Relaxed surfaces of MoAlGe (P3212)

Miller indices refer to the conventional cell with roughly a = 4.8 Å, c = 6.7 Å. A slab's termination, or an adsorbate's site, needn't be the most stable one. Unless it was free, the lattice is the bulk crystal's, which may come from another functional.

A (0001) slab (6 Al, 6 Ge and 6 Mo atoms), relaxed in r2SCAN:
18
Lattice="4.8184 0 0 -2.4092 4.1728 0 0 0 25.7076" pbc="T T F"
Ge 1.233 0.734 7.198
Al -1.137 2.139 7.262
Mo 1.293 3.525 7.391
Mo 0.018 1.326 9.539
Ge 2.415 2.711 9.52
Al -0.008 4.16 9.486
Ge 3.581 0.693 11.736
Mo -1.234 3.492 11.733
Al 1.203 2.085 11.759
Al -1.203 2.085 13.948
Ge 1.238 0.693 13.972
Mo 1.234 3.492 13.975
Mo -0.018 1.326 16.168
Ge 2.403 2.711 16.188
Al 0.008 4.16 16.222
Mo -1.293 3.525 18.317
Al 1.137 2.139 18.446
Ge 3.585 0.734 18.509

A (0001) slab with N added as an adsorbate (18 Al, 18 Ge, 18 Mo and 1 N atoms), relaxed in r2SCAN with the first 27 atoms held:
55
Lattice="0 8.3457 0 -7.2276 4.1728 0 0 0 25.7076" pbc="T T F"
Ge -5.994 4.907 5.948
Ge -1.176 4.907 5.948
Ge -3.585 9.08 5.948
Al -1.137 2.139 6.012
Al -3.546 6.312 6.012
Al -5.955 10.485 6.012
Mo -3.525 3.525 6.141
Mo -5.934 7.698 6.141
Mo -1.116 7.698 6.141
Al -4.826 4.16 8.236
Al -0.008 4.16 8.236
Al -2.417 8.333 8.236
Ge -2.403 2.711 8.27
Mo -7.209 5.498 8.289
Mo -2.391 5.498 8.289
Ge -4.812 6.884 8.27
Mo -4.8 9.671 8.289
Ge -7.221 11.057 8.27
Mo -1.234 3.492 10.483
Ge -3.647 4.866 10.486
Al -6.025 6.258 10.509
Al -1.206 6.258 10.509
Mo -3.643 7.665 10.483
Ge -6.056 9.038 10.486
Ge -1.238 9.039 10.486
Al -3.615 10.431 10.509
Mo -6.052 11.838 10.483
Al -1.196 2.086 12.707
Mo -3.584 3.48 12.695
Ge -5.994 4.878 12.709
Ge -1.17 4.864 12.745
Al -3.595 6.244 12.715
Mo -5.989 7.672 12.732
Mo -1.168 7.669 12.732
Ge -3.568 9.037 12.72
Al -6.026 10.434 12.701
Ge -2.416 2.751 14.902
Al -4.813 4.135 14.893
Mo -7.223 5.493 14.934
Ge -4.825 6.876 14.926
Mo -4.819 9.674 14.911
Mo -2.418 5.523 14.969
Ge -0.034 6.858 14.966
Al -7.217 8.334 15.035
Al -2.387 8.359 14.983
Mo -6.078 3.542 17.022
Ge -3.837 5.003 17.148
Mo -3.725 7.732 17.055
Al -3.627 2.189 17.192
Mo -1.321 3.559 17.223
Al -6.152 6.439 17.214
Ge -1.213 9.036 17.302
Ge -5.858 9.251 17.324
Al -1.297 6.402 17.369
N -1.367 4.843 18.432

A (0001) slab with N added as an adsorbate (18 Al, 18 Ge, 18 Mo and 1 N atoms), relaxed in r2SCAN with the first 27 atoms held:
55
Lattice="0 8.3457 0 -7.2276 4.1728 0 0 0 25.7076" pbc="T T F"
Ge -5.994 4.907 5.948
Ge -1.176 4.907 5.948
Ge -3.585 9.08 5.948
Al -1.137 2.139 6.012
Al -3.546 6.312 6.012
Al -5.955 10.485 6.012
Mo -3.525 3.525 6.141
Mo -5.934 7.698 6.141
Mo -1.116 7.698 6.141
Al -4.826 4.16 8.236
Al -0.008 4.16 8.236
Al -2.417 8.333 8.236
Ge -2.403 2.711 8.27
Mo -7.209 5.498 8.289
Mo -2.391 5.498 8.289
Ge -4.812 6.884 8.27
Mo -4.8 9.671 8.289
Ge -7.221 11.057 8.27
Mo -1.234 3.492 10.483
Ge -3.647 4.866 10.486
Al -6.025 6.258 10.509
Al -1.206 6.258 10.509
Mo -3.643 7.665 10.483
Ge -6.056 9.038 10.486
Ge -1.238 9.039 10.486
Al -3.615 10.431 10.509
Mo -6.052 11.838 10.483
Al -1.2 2.083 12.697
Mo -3.589 3.484 12.702
Ge -5.998 4.869 12.708
Ge -1.173 4.869 12.721
Al -3.603 6.251 12.707
Mo -5.989 7.662 12.713
Mo -1.174 7.668 12.742
Ge -3.586 9.04 12.746
Al -6.019 10.429 12.719
Mo -0.007 1.33 14.924
Ge -2.414 2.755 14.892
Al -4.794 4.176 14.907
Mo -2.41 5.517 14.932
Ge -4.817 6.887 14.915
Al -7.183 8.338 14.941
Ge -0.034 6.872 14.985
Al -2.39 8.356 15.012
Mo -4.831 9.701 14.98
Mo -6.042 3.562 17.002
Mo -1.178 3.547 17.078
Mo -3.781 7.747 17.076
Al -3.554 2.204 17.216
Ge -3.743 4.948 17.199
Al -6.047 6.3 17.188
Ge -1.134 0.759 17.338
Al -1.407 6.485 17.302
Ge -5.866 9.272 17.488
N -0.613 4.979 18.11

A (0001) slab with O added as an adsorbate (18 Al, 18 Ge, 18 Mo and 1 O atoms), relaxed in r2SCAN with the first 27 atoms held:
55
Lattice="0 8.3457 0 -7.2276 4.1728 0 0 0 25.7076" pbc="T T F"
Ge -5.994 4.907 5.948
Ge -1.176 4.907 5.948
Ge -3.585 9.08 5.948
Al -1.137 2.139 6.012
Al -3.546 6.312 6.012
Al -5.955 10.485 6.012
Mo -3.525 3.525 6.141
Mo -5.934 7.698 6.141
Mo -1.116 7.698 6.141
Al -4.826 4.16 8.236
Al -0.008 4.16 8.236
Al -2.417 8.333 8.236
Ge -2.403 2.711 8.27
Mo -7.209 5.498 8.289
Mo -2.391 5.498 8.289
Ge -4.812 6.884 8.27
Mo -4.8 9.671 8.289
Ge -7.221 11.057 8.27
Mo -1.234 3.492 10.483
Ge -3.647 4.866 10.486
Al -6.025 6.258 10.509
Al -1.206 6.258 10.509
Mo -3.643 7.665 10.483
Ge -6.056 9.038 10.486
Ge -1.238 9.039 10.486
Al -3.615 10.431 10.509
Mo -6.052 11.838 10.483
Al -1.2 2.086 12.706
Mo -3.58 3.481 12.702
Ge -5.998 4.879 12.708
Ge -1.17 4.865 12.746
Al -3.597 6.245 12.717
Mo -5.995 7.669 12.729
Mo -1.172 7.666 12.729
Ge -3.571 9.038 12.717
Al -6.03 10.433 12.699
Mo -0.005 1.332 14.931
Ge -2.402 2.752 14.92
Al -4.82 4.138 14.883
Ge -4.827 6.89 14.926
Mo -4.818 9.692 14.903
Mo -2.417 5.527 14.977
Ge -0.037 6.869 14.964
Al -7.204 8.348 15.032
Al -2.39 8.363 14.975
Mo -6.069 3.537 17.017
Ge -3.901 5.043 17.122
Mo -3.71 7.722 17.055
Al -3.573 2.159 17.174
Mo -1.297 3.563 17.187
Al -6.175 6.438 17.214
Ge -1.211 0.729 17.294
Ge -5.819 9.255 17.299
Al -1.293 6.42 17.375
O -1.324 4.93 18.424

A (0001) slab with O added as an adsorbate (18 Al, 18 Ge, 18 Mo and 1 O atoms), relaxed in r2SCAN with the first 27 atoms held:
55
Lattice="0 8.3457 0 -7.2276 4.1728 0 0 0 25.7076" pbc="T T F"
Ge -5.994 4.907 5.948
Ge -1.176 4.907 5.948
Ge -3.585 9.08 5.948
Al -1.137 2.139 6.012
Al -3.546 6.312 6.012
Al -5.955 10.485 6.012
Mo -3.525 3.525 6.141
Mo -5.934 7.698 6.141
Mo -1.116 7.698 6.141
Al -4.826 4.16 8.236
Al -0.008 4.16 8.236
Al -2.417 8.333 8.236
Ge -2.403 2.711 8.27
Mo -7.209 5.498 8.289
Mo -2.391 5.498 8.289
Ge -4.812 6.884 8.27
Mo -4.8 9.671 8.289
Ge -7.221 11.057 8.27
Mo -1.234 3.492 10.483
Ge -3.647 4.866 10.486
Al -6.025 6.258 10.509
Al -1.206 6.258 10.509
Mo -3.643 7.665 10.483
Ge -6.056 9.038 10.486
Ge -1.238 9.039 10.486
Al -3.615 10.431 10.509
Mo -6.052 11.838 10.483
Al -1.189 2.074 12.724
Mo -3.572 3.486 12.712
Ge -6.018 4.883 12.722
Ge -1.182 4.865 12.721
Al -3.609 6.254 12.732
Mo -5.993 7.655 12.717
Mo -1.198 7.668 12.714
Ge -3.585 9.048 12.74
Al -6.007 10.424 12.694
Al -4.743 4.162 14.893
Ge -0.042 6.842 14.866
Al -7.188 8.345 14.934
Ge -2.432 2.701 14.952
Mo -7.21 5.458 15.046
Mo -2.393 5.496 14.992
Ge -4.819 6.958 14.967
Al -2.403 8.345 14.987
Mo -4.834 9.771 14.969
Mo -6.264 3.805 16.868
Mo -1.335 3.584 17.048
Mo -3.744 7.788 17.12
Ge -3.903 5.15 17.197
Al -1.317 6.533 17.197
Al -6.206 6.537 17.285
Ge -6.155 9.148 17.282
Al -3.789 10.48 17.306
Ge -1.358 0.826 17.408
O -3.059 3.588 18.136

A (0001) slab with O added as an adsorbate (18 Al, 18 Ge, 18 Mo and 1 O atoms), relaxed in r2SCAN with the first 27 atoms held:
55
Lattice="0 8.3457 0 -7.2276 4.1728 0 0 0 25.7076" pbc="T T F"
Ge -5.994 4.907 5.948
Ge -1.176 4.907 5.948
Ge -3.585 9.08 5.948
Al -1.137 2.139 6.012
Al -3.546 6.312 6.012
Al -5.955 10.485 6.012
Mo -3.525 3.525 6.141
Mo -5.934 7.698 6.141
Mo -1.116 7.698 6.141
Al -4.826 4.16 8.236
Al -0.008 4.16 8.236
Al -2.417 8.333 8.236
Ge -2.403 2.711 8.27
Mo -7.209 5.498 8.289
Mo -2.391 5.498 8.289
Ge -4.812 6.884 8.27
Mo -4.8 9.671 8.289
Ge -7.221 11.057 8.27
Mo -1.234 3.492 10.483
Ge -3.647 4.866 10.486
Al -6.025 6.258 10.509
Al -1.206 6.258 10.509
Mo -3.643 7.665 10.483
Ge -6.056 9.038 10.486
Ge -1.238 9.039 10.486
Al -3.615 10.431 10.509
Mo -6.052 11.838 10.483
Al -1.206 2.086 12.709
Mo -3.583 3.484 12.705
Ge -5.988 4.875 12.722
Ge -1.158 4.863 12.728
Al -3.607 6.249 12.7
Mo -5.99 7.668 12.724
Mo -1.172 7.667 12.727
Ge -3.577 9.045 12.724
Al -6.017 10.428 12.698
Mo -0.006 1.33 14.927
Ge -2.383 2.777 14.948
Mo -2.415 5.52 14.904
Ge -4.816 6.897 14.931
Ge 0 6.876 14.934
Mo -4.833 9.694 14.923
Al -4.786 4.168 14.957
Al 0 4.157 15.026
Al -2.402 8.36 14.969
Mo -6.084 3.517 17.044
Mo -3.674 7.673 17.068
Al -3.643 2.111 17.192
Ge -3.643 4.903 17.235
Al -6.005 6.289 17.18
Al -1.256 6.299 17.174
Ge -1.214 9.014 17.244
Ge -5.949 9.124 17.285
Mo -1.252 3.471 17.478
O -1.142 3.506 19.172

A (0001) slab (18 Al, 18 Ge and 18 Mo atoms), relaxed in r2SCAN with the first 27 atoms held:
54
Lattice="0 8.3457 0 -7.2276 4.1728 0 0 0 25.7076" pbc="T T F"
Ge -5.994 4.907 5.948
Ge -1.176 4.907 5.948
Ge -3.585 9.08 5.948
Al -1.137 2.139 6.012
Al -3.546 6.312 6.012
Al -5.955 10.485 6.012
Mo -3.525 3.525 6.141
Mo -5.934 7.698 6.141
Mo -1.116 7.698 6.141
Al -4.826 4.16 8.236
Al -0.008 4.16 8.236
Al -2.417 8.333 8.236
Ge -2.403 2.711 8.27
Mo -7.209 5.498 8.289
Mo -2.391 5.498 8.289
Ge -4.812 6.884 8.27
Mo -4.8 9.671 8.289
Ge -7.221 11.057 8.27
Mo -1.234 3.492 10.483
Ge -3.647 4.866 10.486
Al -6.025 6.258 10.509
Al -1.206 6.258 10.509
Mo -3.643 7.665 10.483
Ge -6.056 9.038 10.486
Ge -1.238 9.039 10.486
Al -3.615 10.431 10.509
Mo -6.052 11.838 10.483
Al -1.2 2.084 12.699
Mo -3.582 3.493 12.725
Ge -5.988 4.867 12.723
Ge -1.169 4.867 12.721
Al -3.611 6.258 12.7
Mo -5.991 7.663 12.724
Mo -1.174 7.664 12.724
Ge -3.577 9.039 12.723
Al -6.02 10.43 12.699
Mo -0.016 1.331 14.922
Ge -2.413 2.711 14.936
Mo -2.424 5.496 14.921
Ge -4.821 6.887 14.94
Ge -0.003 6.885 14.938
Mo -4.834 9.679 14.918
Al -4.81 4.163 14.97
Al -7.215 8.338 14.969
Al -2.4 8.336 14.974
Mo -6.104 3.524 17.066
Mo -1.285 3.525 17.061
Mo -3.693 7.691 17.071
Al -3.672 2.132 17.191
Al -6.083 6.309 17.195
Al -1.267 6.314 17.194
Ge -1.225 0.732 17.26
Ge -3.637 4.904 17.258
Ge -6.041 9.077 17.255
